Relaxed structures from a DFT study of Se on Si's site at the single Shockley stacking fault (4,2) on (0001) in SiC (P63mc)

They can include metastable forms and reference structures, such as a clean host or a free molecule. Learned potentials proposed many of the starting structures, and made any amorphous part.

A guest at one site (C144SeSi143), relaxed in r2SCAN:
288
Lattice="9.2357 -5.3322 0 0 10.6644 0 -1.5393 -0.8887 30.214" pbc="T T T"
Si 4.619 -2.667 0.006
Si 7.697 -2.667 0.005
Si 0.001 -0.001 0.005
Si 3.08 -0.001 0.005
Si 6.158 -0.001 0.006
Si 1.541 2.665 0.005
Si 4.619 2.665 0.005
Si 7.698 2.665 0.005
Si 0.001 5.33 0.006
Si 3.08 5.331 0.006
Si 6.159 5.331 0.005
Si 1.541 7.997 0.005
C 4.619 -2.667 1.898
C 7.698 -2.667 1.897
C 0.002 -0.001 1.897
C 3.08 -0.001 1.897
C 6.159 -0.001 1.898
C 1.541 2.665 1.897
C 4.619 2.665 1.897
C 7.698 2.665 1.898
C 0.002 5.331 1.898
C 3.08 5.331 1.898
C 6.159 5.331 1.898
C 1.541 7.997 1.897
Si 6.159 -3.556 2.522
Si 1.541 -0.89 2.522
Si 4.619 -0.89 2.522
Si 7.698 -0.89 2.522
Si 0.002 1.776 2.522
Si 3.08 1.776 2.522
Si 6.159 1.776 2.522
Si 1.541 4.442 2.522
Si 4.619 4.442 2.522
Si 7.698 4.442 2.522
Si 0.002 7.108 2.522
Si 3.08 7.108 2.522
C 6.159 -3.556 4.409
C 1.541 -0.89 4.408
C 4.619 -0.89 4.409
C 7.698 -0.89 4.409
C 0.002 1.776 4.408
C 3.08 1.776 4.408
C 6.159 1.776 4.409
C 1.541 4.442 4.409
C 4.619 4.442 4.409
C 7.698 4.442 4.408
C 0.002 7.108 4.409
C 3.08 7.108 4.409
Si 7.698 -4.445 5.035
Si 3.08 -1.779 5.035
Si 6.159 -1.779 5.035
Si 1.541 0.888 5.035
Si 4.619 0.888 5.035
Si 7.698 0.888 5.035
Si 0.002 3.554 5.035
Si 3.08 3.554 5.035
Si 6.159 3.554 5.035
Si 1.541 6.22 5.035
Si 4.62 6.22 5.035
Si 0.002 8.886 5.035
C 7.698 -4.445 6.921
C 3.08 -1.778 6.921
C 6.159 -1.779 6.921
C 1.541 0.888 6.921
C 4.62 0.888 6.921
C 7.698 0.888 6.921
C 0.002 3.554 6.921
C 3.08 3.554 6.921
C 6.159 3.554 6.921
C 1.541 6.22 6.921
C 4.62 6.22 6.921
C 0.002 8.886 6.921
Si 4.62 -2.667 7.552
Si 7.698 -2.667 7.552
Si 0.002 -0.001 7.552
Si 3.08 -0.001 7.552
Si 6.159 -0.001 7.552
Si 1.541 2.665 7.552
Si 4.62 2.665 7.552
Si 7.698 2.665 7.552
Si 0.002 5.331 7.552
Si 3.08 5.331 7.552
Si 6.159 5.331 7.552
Si 1.541 7.997 7.552
C 4.62 -2.667 9.444
C 7.698 -2.667 9.444
C 0.002 -0.001 9.444
C 3.08 -0.001 9.444
C 6.159 -0.001 9.444
C 1.541 2.665 9.444
C 4.62 2.665 9.445
C 7.698 2.665 9.444
C 0.002 5.331 9.444
C 3.08 5.331 9.444
C 6.159 5.331 9.444
C 1.541 7.997 9.444
Si 7.698 -4.445 10.069
Si 3.08 -1.778 10.069
Si 6.159 -1.778 10.068
Si 1.541 0.888 10.069
Si 4.62 0.888 10.069
Si 7.698 0.888 10.068
Si 0.002 3.554 10.069
Si 3.08 3.554 10.069
Si 6.159 3.554 10.069
Si 1.541 6.22 10.068
Si 4.62 6.22 10.068
Si 0.002 8.886 10.069
C 7.699 -4.445 11.956
C 3.08 -1.778 11.956
C 6.159 -1.778 11.955
C 1.541 0.888 11.956
C 4.619 0.888 11.955
C 7.698 0.889 11.954
C 0.002 3.554 11.956
C 3.08 3.554 11.955
C 6.159 3.554 11.956
C 1.542 6.22 11.955
C 4.621 6.219 11.954
C 0.002 8.886 11.956
Si 6.159 -3.556 12.581
Si 1.541 -0.889 12.583
Si 4.62 -0.89 12.582
Si 7.698 -0.888 12.58
Si 0.002 1.776 12.583
Si 3.08 1.776 12.583
Si 6.158 1.776 12.582
Si 1.541 4.443 12.582
Si 4.619 4.442 12.582
Si 7.699 4.443 12.584
Si 0.002 7.108 12.581
Si 3.082 7.108 12.58
C 6.159 -3.556 14.468
C 1.542 -0.889 14.471
C 4.621 -0.89 14.468
C 7.699 -0.885 14.466
C 0.002 1.777 14.471
C 3.079 1.776 14.469
C 6.157 1.776 14.469
C 1.541 4.444 14.468
C 4.618 4.441 14.469
C 7.7 4.443 14.473
C 0.002 7.109 14.468
C 3.084 7.107 14.466
Si 4.621 -2.667 15.096
Si 7.698 -2.661 15.087
Si 0.005 0.001 15.102
Si 3.082 -0.001 15.099
Si 6.158 -0.001 15.097
Si 1.542 2.667 15.099
Si 4.617 2.663 15.097
Si 7.696 2.663 15.092
Si 0.003 5.332 15.096
Si 3.08 5.33 15.097
Si 6.156 5.33 15.092
Si 1.547 7.994 15.087
C 4.621 -2.668 16.986
C 7.698 -2.657 16.97
C 0.007 0.002 17.001
C 3.083 -0.004 16.978
C 6.159 0 16.984
C 1.54 2.669 16.978
C 4.617 2.663 16.984
C 7.696 2.662 16.98
C 0.002 5.333 16.986
C 3.081 5.33 16.984
C 6.155 5.331 16.98
C 1.55 7.992 16.97
Si 7.695 -4.432 17.57
Si 3.083 -1.774 17.614
Si 6.158 -1.776 17.613
Si 1.559 0.898 17.649
Si 4.617 0.886 17.622
Si 7.696 0.883 17.62
Si 0.007 3.554 17.614
Si 3.077 3.552 17.622
Si 6.154 3.551 17.612
Si 1.543 6.218 17.613
Si 4.615 6.221 17.62
Si 0.012 8.877 17.57
C 7.583 -4.358 19.453
C 3.089 -1.773 19.512
C 6.156 -1.778 19.512
C 1.633 0.94 19.48
C 4.636 0.883 19.517
C 7.693 0.869 19.515
C 6.15 3.549 19.503
C 0.011 3.558 19.512
C 3.085 3.57 19.517
C 1.54 6.217 19.512
C 4.6 6.224 19.515
C 0.019 8.742 19.453
Si 4.622 -2.666 20.14
Si 7.706 -2.619 20.143
Si 3.068 0.017 20.128
Si 6.157 -0.004 20.14
Si 1.551 2.645 20.128
Si 4.612 2.661 20.134
Si 0.004 5.333 20.14
Si 3.077 5.331 20.14
Si 1.587 7.98 20.143
Si 7.665 2.638 20.155
Si 6.119 5.315 20.155
Se -0.444 -0.259 20.338
C 4.623 -2.664 22.03
C 7.705 -2.668 22.03
C 3.093 0.002 22.029
C 6.163 -0.005 22.031
C 7.699 2.649 22.044
C 1.55 2.674 22.029
C 4.623 2.667 22.03
C 0.006 5.332 22.03
C 3.079 5.337 22.031
C 6.146 5.34 22.044
C 1.544 8.004 22.03
C 0.029 0.014 22.203
Si 6.156 -3.553 22.669
Si 1.592 -0.896 22.689
Si 4.626 -0.888 22.661
Si 7.702 -0.883 22.665
Si 0.022 1.824 22.689
Si 3.083 1.778 22.662
Si 6.157 1.769 22.669
Si 1.546 4.447 22.661
Si 4.612 4.444 22.669
Si 7.666 4.424 22.683
Si 0.003 7.105 22.669
Si 3.088 7.108 22.665
C 6.161 -3.555 24.563
C 1.546 -0.894 24.573
C 4.62 -0.89 24.558
C 7.699 -0.889 24.559
C 0.001 1.783 24.573
C 3.08 1.776 24.56
C 6.156 1.774 24.563
C 1.541 4.443 24.558
C 4.616 4.441 24.563
C 7.685 4.435 24.577
C 0.003 7.11 24.563
C 3.082 7.108 24.559
Si 4.62 -2.666 25.186
Si 7.695 -2.663 25.192
Si -0.004 -0.004 25.188
Si 3.085 0.001 25.19
Si 6.158 -0.002 25.186
Si 1.545 2.668 25.19
Si 4.618 2.664 25.187
Si 7.695 2.661 25.193
Si 0.003 5.331 25.186
Si 3.079 5.331 25.186
Si 6.154 5.33 25.193
Si 1.543 7.993 25.192
C 4.619 -2.667 27.074
C 7.697 -2.666 27.077
C 0.001 -0.002 27.075
C 3.081 -0.001 27.076
C 6.159 -0.002 27.074
C 1.542 2.666 27.076
C 4.619 2.665 27.075
C 7.697 2.662 27.078
C 0.002 5.33 27.074
C 3.079 5.331 27.074
C 6.156 5.332 27.078
C 1.541 7.996 27.077
Si 7.697 -4.445 27.702
Si 3.08 -1.779 27.702
Si 6.157 -1.778 27.702
Si 1.541 0.888 27.701
Si 4.62 0.888 27.702
Si 7.698 0.886 27.702
Si 0.002 3.554 27.702
Si 3.081 3.554 27.702
Si 6.158 3.553 27.702
Si 1.54 6.219 27.702
Si 4.618 6.22 27.702
Si 0.001 8.885 27.702
C 7.698 -4.445 29.588
C 3.08 -1.779 29.588
C 6.158 -1.779 29.588
C 1.541 0.887 29.588
C 4.62 0.887 29.588
C 7.698 0.886 29.589
C 0.002 3.553 29.588
C 3.08 3.554 29.588
C 6.158 3.553 29.588
C 1.54 6.219 29.588
C 4.618 6.22 29.589
C 0.001 8.886 29.588

A guest at one site (C144SeSi143), relaxed in r2SCAN:
288
Lattice="9.2357 -5.3322 0 0 10.6644 0 -1.5393 -0.8887 30.214" pbc="T T T"
Si 4.618 -2.667 0.004
Si 7.697 -2.667 0.003
Si 0.001 -0.001 0.003
Si 3.079 -0.001 0.003
Si 6.158 0 0.004
Si 1.54 2.665 0.003
Si 4.619 2.665 0.003
Si 7.698 2.666 0.004
Si 0.001 5.331 0.004
Si 3.079 5.331 0.004
Si 6.158 5.332 0.004
Si 1.54 7.997 0.003
C 4.618 -2.667 1.896
C 7.697 -2.667 1.895
C 0.001 -0.001 1.895
C 3.079 -0.001 1.896
C 6.158 -0.001 1.896
C 1.54 2.665 1.895
C 4.619 2.665 1.896
C 7.697 2.666 1.896
C 0.001 5.331 1.896
C 3.079 5.331 1.896
C 6.158 5.332 1.896
C 1.54 7.998 1.896
Si 6.158 -3.555 2.52
Si 1.54 -0.889 2.52
Si 4.618 -0.889 2.52
Si 7.697 -0.889 2.52
Si 0.001 1.777 2.52
Si 3.079 1.777 2.52
Si 6.158 1.777 2.52
Si 1.54 4.443 2.52
Si 4.618 4.443 2.52
Si 7.697 4.443 2.52
Si 0.001 7.109 2.52
Si 3.079 7.109 2.52
C 6.158 -3.555 4.407
C 1.54 -0.889 4.407
C 4.618 -0.889 4.407
C 7.697 -0.889 4.407
C 0 1.777 4.407
C 3.079 1.777 4.407
C 6.158 1.777 4.407
C 1.54 4.443 4.407
C 4.618 4.443 4.407
C 7.697 4.443 4.407
C 0 7.109 4.407
C 3.079 7.109 4.407
Si 7.697 -4.444 5.033
Si 3.079 -1.778 5.033
Si 6.157 -1.778 5.033
Si 1.54 0.888 5.033
Si 4.618 0.888 5.033
Si 7.697 0.888 5.033
Si 0 3.554 5.033
Si 3.079 3.554 5.033
Si 6.158 3.554 5.033
Si 1.54 6.22 5.033
Si 4.618 6.22 5.033
Si 0 8.886 5.033
C 7.697 -4.444 6.919
C 3.079 -1.778 6.919
C 6.157 -1.778 6.919
C 1.539 0.888 6.919
C 4.618 0.888 6.919
C 7.697 0.888 6.919
C 0 3.554 6.919
C 3.079 3.554 6.919
C 6.157 3.554 6.919
C 1.54 6.22 6.919
C 4.618 6.22 6.919
C 0 8.887 6.919
Si 4.618 -2.667 7.551
Si 7.697 -2.667 7.551
Si 0 0 7.55
Si 3.079 -0.001 7.55
Si 6.157 -0.001 7.55
Si 1.539 2.666 7.55
Si 4.618 2.666 7.55
Si 7.697 2.666 7.55
Si 0 5.332 7.55
Si 3.079 5.332 7.55
Si 6.157 5.332 7.551
Si 1.54 7.998 7.55
C 4.618 -2.666 9.443
C 7.696 -2.667 9.443
C 0 0 9.443
C 3.078 -0.001 9.442
C 6.157 -0.001 9.442
C 1.539 2.666 9.443
C 4.618 2.666 9.443
C 7.697 2.666 9.443
C 0 5.332 9.443
C 3.079 5.332 9.442
C 6.157 5.332 9.443
C 1.539 7.998 9.442
Si 7.696 -4.444 10.067
Si 3.078 -1.778 10.068
Si 6.157 -1.778 10.067
Si 1.539 0.888 10.067
Si 4.618 0.888 10.066
Si 7.696 0.888 10.067
Si 0 3.554 10.067
Si 3.079 3.554 10.067
Si 6.157 3.555 10.067
Si 1.54 6.221 10.066
Si 4.618 6.22 10.067
Si 0 8.887 10.067
C 7.696 -4.444 11.954
C 3.078 -1.778 11.955
C 6.157 -1.778 11.954
C 1.539 0.888 11.954
C 4.617 0.888 11.952
C 7.696 0.889 11.953
C 0 3.554 11.954
C 3.078 3.555 11.953
C 6.157 3.555 11.954
C 1.54 6.222 11.952
C 4.618 6.22 11.954
C 0 8.887 11.954
Si 6.157 -3.555 12.582
Si 1.538 -0.889 12.582
Si 4.618 -0.89 12.58
Si 7.696 -0.888 12.581
Si -0.001 1.776 12.581
Si 3.079 1.777 12.579
Si 6.156 1.776 12.578
Si 1.539 4.445 12.578
Si 4.617 4.443 12.581
Si 7.697 4.444 12.581
Si 0 7.109 12.579
Si 3.079 7.109 12.58
C 6.158 -3.556 14.468
C 1.538 -0.888 14.471
C 4.619 -0.891 14.467
C 7.696 -0.888 14.467
C 0 1.777 14.47
C 3.078 1.777 14.466
C 6.153 1.775 14.464
C 1.539 4.447 14.464
C 4.617 4.442 14.467
C 7.696 4.443 14.47
C 0 7.109 14.466
C 3.081 7.109 14.467
Si 4.621 -2.668 15.096
Si 7.696 -2.664 15.097
Si -0.003 0.001 15.1
Si 3.082 -0.001 15.091
Si 6.157 -0.001 15.095
Si 1.539 2.672 15.085
Si 4.617 2.666 15.094
Si 7.691 2.663 15.085
Si -0.001 5.333 15.094
Si 3.079 5.332 15.095
Si 6.155 5.331 15.097
Si 1.542 7.995 15.091
C 4.621 -2.668 16.982
C 7.698 -2.662 16.976
C -0.005 0.002 16.999
C 3.082 0 16.979
C 6.157 -0.001 16.982
C 1.54 2.676 16.968
C 4.617 2.665 16.984
C 7.688 2.66 16.968
C 0 5.333 16.984
C 3.079 5.332 16.982
C 6.154 5.329 16.976
C 1.541 7.995 16.979
Si 7.678 -4.433 17.648
Si 3.084 -1.781 17.61
Si 6.16 -1.779 17.62
Si 1.542 0.901 17.569
Si 4.623 0.889 17.618
Si 7.695 0.886 17.611
Si -0.005 3.554 17.613
Si 3.079 3.557 17.611
Si 6.154 3.559 17.612
Si 1.541 6.216 17.618
Si 4.621 6.219 17.62
Si -0.01 8.878 17.569
C 7.604 -4.39 19.478
C 3.088 -1.783 19.501
C 6.153 -1.761 19.515
C 4.637 0.893 19.514
C 7.697 0.886 19.51
C 1.655 0.974 19.452
C -0.009 3.559 19.51
C 3.081 3.555 19.51
C 6.149 3.56 19.51
C 1.545 6.201 19.514
C 4.601 6.216 19.515
C -0.017 8.743 19.452
Si 4.626 -2.671 20.132
Si 7.687 -2.686 20.126
Si 6.161 0 20.138
Si 7.651 2.649 20.141
Si 1.531 2.714 20.141
Si 4.616 2.667 20.138
Si -0.002 5.333 20.138
Si 3.08 5.329 20.138
Si 6.169 5.35 20.126
Si 3.119 -0.016 20.153
Si 1.573 7.971 20.153
Se 0.447 -0.258 20.336
C 4.615 -2.665 22.028
C 7.688 -2.657 22.027
C 3.092 0.008 22.042
C 6.159 0.005 22.029
C 1.532 2.665 22.028
C 4.615 2.669 22.028
C 7.694 2.672 22.028
C -0.004 5.333 22.028
C 3.075 5.328 22.029
C 6.145 5.335 22.027
C 1.538 7.982 22.042
C -0.026 0.015 22.201
Si 6.155 -3.554 22.66
Si 1.572 -0.908 22.682
Si 4.626 -0.887 22.667
Si 7.692 -0.884 22.659
Si -0.02 1.824 22.687
Si 3.081 1.78 22.667
Si 6.15 1.777 22.664
Si 1.536 4.449 22.664
Si 4.612 4.445 22.659
Si 7.645 4.437 22.687
Si -0.001 7.106 22.667
Si 3.081 7.101 22.667
C 6.158 -3.556 24.558
C 1.553 -0.897 24.576
C 4.622 -0.89 24.561
C 7.697 -0.888 24.556
C 0.001 1.783 24.571
C 3.077 1.778 24.561
C 6.156 1.777 24.558
C 1.539 4.444 24.558
C 4.617 4.443 24.556
C 7.692 4.439 24.571
C -0.001 7.11 24.561
C 3.082 7.107 24.561
Si 4.62 -2.667 25.185
Si 7.693 -2.664 25.188
Si 0.006 -0.004 25.186
Si 3.084 -0.001 25.191
Si 6.159 -0.001 25.184
Si 1.543 2.669 25.19
Si 4.618 2.667 25.184
Si 7.695 2.661 25.19
Si -0.001 5.332 25.184
Si 3.08 5.331 25.184
Si 6.153 5.334 25.188
Si 1.543 7.994 25.191
C 4.619 -2.667 27.073
C 7.696 -2.666 27.074
C 0.001 -0.001 27.073
C 3.082 0.001 27.077
C 6.158 0 27.072
C 1.541 2.666 27.075
C 4.619 2.666 27.072
C 7.697 2.664 27.075
C 0.001 5.331 27.072
C 3.079 5.331 27.072
C 6.156 5.332 27.074
C 1.54 7.994 27.077
Si 7.697 -4.444 27.699
Si 3.08 -1.778 27.7
Si 6.157 -1.777 27.7
Si 1.541 0.888 27.7
Si 4.62 0.889 27.701
Si 7.697 0.887 27.7
Si 0 3.554 27.7
Si 3.08 3.554 27.7
Si 6.157 3.554 27.7
Si 1.54 6.218 27.701
Si 4.618 6.221 27.7
Si 0.001 8.885 27.7
C 7.697 -4.444 29.586
C 3.079 -1.778 29.587
C 6.158 -1.778 29.586
C 1.54 0.888 29.586
C 4.62 0.889 29.587
C 7.697 0.888 29.587
C 0.001 3.554 29.586
C 3.08 3.554 29.587
C 6.158 3.554 29.586
C 1.54 6.219 29.587
C 4.618 6.22 29.586
C 0.001 8.886 29.586

A guest at one site (C144SeSi143), relaxed in r2SCAN:
288
Lattice="9.2357 -5.3322 0 0 10.6644 0 -1.5393 -0.8887 30.214" pbc="T T T"
Si 7.698 -2.668 -0.001
Si 1.52 2.677 0.025
Si 7.701 2.667 -0.003
Si 0.002 5.331 -0.001
Si 4.619 7.993 -0.003
C 3.062 -0.141 1.833
C 4.731 2.75 1.833
C 4.623 -2.685 1.892
C 7.679 -2.67 1.894
C -0.008 0.006 1.888
C 6.165 -0.005 1.88
C 1.448 2.718 1.858
C 7.715 2.671 1.892
C -0.005 5.348 1.894
C 3.069 5.336 1.888
C 6.159 5.332 1.889
C 1.54 7.996 1.889
Si 6.159 -3.558 2.518
Si 1.493 -0.906 2.521
Si 4.651 -0.916 2.533
Si 7.703 -0.893 2.512
Si 0.011 1.795 2.507
Si 6.197 1.762 2.533
Si 1.53 4.425 2.507
Si 7.694 4.444 2.517
Si 4.609 4.491 2.521
Si 0.003 7.11 2.518
Si 3.076 7.111 2.517
Se 3.513 1.526 2.717
C 6.153 -3.559 4.409
C 1.536 -0.882 4.408
C 4.616 -0.905 4.421
C 7.693 -0.887 4.408
C -0.013 1.78 4.406
C 6.17 1.786 4.421
C 4.61 4.443 4.408
C 7.693 4.447 4.407
C 1.53 4.453 4.406
C 0.001 7.115 4.409
C 3.074 7.111 4.407
C 3.05 1.793 4.586
Si 7.689 -4.443 5.034
Si 3.077 -1.781 5.041
Si 6.159 -1.785 5.043
Si 7.704 0.89 5.043
Si -0.003 3.556 5.035
Si 6.16 3.558 5.041
Si 1.534 6.226 5.034
Si 4.614 6.228 5.039
Si -0.008 8.887 5.039
Si 1.486 0.883 5.064
Si 4.65 0.87 5.053
Si 3.057 3.604 5.064
C 7.695 -4.445 6.926
C 3.076 -1.777 6.928
C 6.16 -1.779 6.93
C 1.534 0.884 6.942
C 4.63 0.881 6.944
C 7.699 0.886 6.93
C 0 3.555 6.926
C 3.079 3.561 6.942
C 6.155 3.557 6.928
C 1.539 6.222 6.926
C 4.616 6.223 6.926
C -0.003 8.887 6.926
Si 4.618 -2.664 7.558
Si 7.698 -2.668 7.56
Si -0.007 -0.004 7.567
Si 3.082 -0.002 7.562
Si 6.164 -0.004 7.569
Si 1.536 2.668 7.562
Si 4.621 2.664 7.562
Si 7.695 2.665 7.558
Si 0.002 5.332 7.56
Si 3.078 5.339 7.567
Si 6.155 5.334 7.559
Si 1.537 7.999 7.559
C 4.618 -2.665 9.452
C 7.697 -2.667 9.453
C -0.003 -0.001 9.457
C 3.078 0 9.455
C 6.161 -0.002 9.459
C 1.539 2.666 9.454
C 4.618 2.666 9.455
C 7.695 2.666 9.452
C 0.001 5.332 9.453
C 3.078 5.335 9.457
C 6.156 5.333 9.453
C 1.538 7.999 9.453
Si 7.695 -4.444 10.079
Si 3.078 -1.777 10.078
Si 6.158 -1.779 10.08
Si 1.539 0.888 10.078
Si 4.619 0.888 10.079
Si 7.698 0.888 10.08
Si 0 3.555 10.078
Si 3.079 3.555 10.078
Si 6.157 3.555 10.078
Si 1.538 6.222 10.079
Si 4.618 6.222 10.079
Si -0.002 8.886 10.079
C 7.696 -4.444 11.966
C 3.078 -1.778 11.965
C 6.157 -1.778 11.966
C 1.539 0.889 11.965
C 4.618 0.889 11.966
C 7.697 0.889 11.966
C 0 3.555 11.965
C 3.078 3.555 11.965
C 6.157 3.555 11.965
C 1.539 6.221 11.966
C 4.618 6.221 11.966
C -0.001 8.887 11.966
Si 6.157 -3.555 12.593
Si 1.539 -0.889 12.592
Si 4.618 -0.889 12.592
Si 7.696 -0.889 12.592
Si -0.001 1.777 12.592
Si 3.078 1.777 12.592
Si 6.157 1.777 12.592
Si 1.539 4.444 12.592
Si 4.618 4.444 12.592
Si 7.696 4.443 12.592
Si 0 7.11 12.593
Si 3.078 7.11 12.592
C 6.157 -3.555 14.48
C 1.539 -0.889 14.479
C 4.617 -0.889 14.479
C 7.696 -0.889 14.479
C 0 1.777 14.479
C 3.078 1.777 14.479
C 6.157 1.778 14.479
C 1.539 4.444 14.479
C 4.617 4.444 14.479
C 7.696 4.443 14.479
C 0 7.11 14.48
C 3.078 7.11 14.479
Si 4.617 -2.666 15.105
Si 7.696 -2.666 15.105
Si 0 0 15.105
Si 3.078 0 15.105
Si 6.157 0 15.105
Si 1.539 2.666 15.105
Si 4.617 2.666 15.105
Si 7.696 2.666 15.105
Si 0 5.332 15.105
Si 3.078 5.332 15.105
Si 6.157 5.332 15.105
Si 1.539 7.998 15.105
C 4.617 -2.666 16.992
C 7.696 -2.666 16.992
C -0.001 0 16.992
C 3.078 0 16.992
C 6.157 0 16.992
C 1.539 2.666 16.992
C 4.617 2.666 16.992
C 7.696 2.666 16.992
C -0.001 5.332 16.992
C 3.078 5.332 16.992
C 6.157 5.332 16.992
C 1.539 7.999 16.992
Si 7.696 -4.443 17.623
Si 3.078 -1.777 17.623
Si 6.157 -1.777 17.623
Si 1.539 0.889 17.623
Si 4.617 0.889 17.623
Si 7.696 0.889 17.623
Si -0.001 3.555 17.623
Si 3.078 3.555 17.623
Si 6.156 3.555 17.623
Si 1.539 6.221 17.623
Si 4.617 6.221 17.623
Si -0.001 8.887 17.623
C 7.696 -4.443 19.515
C 3.078 -1.777 19.515
C 6.157 -1.777 19.515
C 1.539 0.889 19.515
C 4.617 0.889 19.515
C 7.696 0.889 19.515
C -0.001 3.555 19.515
C 3.078 3.555 19.515
C 6.156 3.555 19.515
C 1.539 6.221 19.515
C 4.617 6.221 19.515
C -0.001 8.887 19.515
Si 4.617 -2.666 20.139
Si 7.696 -2.666 20.139
Si -0.001 0 20.139
Si 3.078 0 20.139
Si 6.156 0 20.139
Si 1.539 2.666 20.139
Si 4.617 2.666 20.139
Si 7.696 2.666 20.139
Si -0.001 5.332 20.139
Si 3.078 5.332 20.139
Si 6.156 5.332 20.139
Si 1.539 7.999 20.139
C 4.617 -2.666 22.025
C 7.696 -2.666 22.025
C -0.001 0 22.025
C 3.078 0 22.025
C 6.156 0 22.025
C 1.538 2.666 22.025
C 4.617 2.666 22.025
C 7.695 2.666 22.025
C -0.001 5.332 22.025
C 3.078 5.333 22.025
C 6.156 5.332 22.025
C 1.538 7.999 22.025
Si 6.156 -3.555 22.657
Si 1.538 -0.888 22.657
Si 4.617 -0.888 22.657
Si 7.696 -0.889 22.657
Si -0.001 1.778 22.657
Si 3.078 1.778 22.657
Si 6.156 1.777 22.656
Si 1.538 4.444 22.657
Si 4.617 4.444 22.656
Si 7.696 4.444 22.657
Si -0.001 7.11 22.656
Si 3.078 7.11 22.656
C 6.157 -3.555 24.549
C 1.538 -0.888 24.549
C 4.617 -0.888 24.55
C 7.696 -0.889 24.549
C -0.001 1.778 24.549
C 3.077 1.778 24.549
C 6.156 1.777 24.547
C 1.538 4.444 24.549
C 4.617 4.444 24.548
C 7.696 4.444 24.549
C -0.001 7.11 24.548
C 3.078 7.111 24.547
Si 4.618 -2.666 25.173
Si 7.696 -2.666 25.174
Si -0.001 0.001 25.174
Si 3.077 0.001 25.175
Si 6.157 0 25.173
Si 1.538 2.666 25.174
Si 4.617 2.666 25.172
Si 7.694 2.666 25.171
Si -0.001 5.333 25.173
Si 3.078 5.334 25.171
Si 6.156 5.332 25.173
Si 1.538 7.998 25.172
C 4.619 -2.666 27.06
C 7.697 -2.667 27.06
C -0.001 0 27.062
C 3.077 0.001 27.064
C 6.158 -0.001 27.06
C 1.538 2.667 27.062
C 4.617 2.667 27.059
C 7.692 2.664 27.057
C -0.001 5.334 27.059
C 3.077 5.337 27.057
C 6.155 5.332 27.059
C 1.538 7.999 27.059
Si 7.693 -4.444 27.69
Si 3.08 -1.78 27.684
Si 6.159 -1.779 27.689
Si 1.535 0.891 27.693
Si 4.62 0.888 27.684
Si 7.696 0.888 27.688
Si -0.001 3.557 27.69
Si 3.078 3.561 27.678
Si 6.155 3.555 27.687
Si 1.538 6.222 27.687
Si 4.618 6.221 27.688
Si -0.006 8.884 27.678
C 7.692 -4.446 29.569
C 3.08 -1.781 29.572
C 6.159 -1.779 29.575
C 1.534 0.892 29.592
C 4.621 0.889 29.572
C 7.695 0.888 29.575
C 0 3.559 29.569
C 3.078 3.565 29.562
C 6.155 3.554 29.577
C 1.539 6.222 29.577
C 4.617 6.222 29.575
C -0.009 8.882 29.562
Si 7.693 -6.216 30.205
Si 1.529 -0.897 30.163
Si 4.622 -0.891 30.204
Si 3.081 1.79 30.163
Si 1.533 4.444 30.205
Si 4.618 4.446 30.204
Si -0.002 7.108 30.204
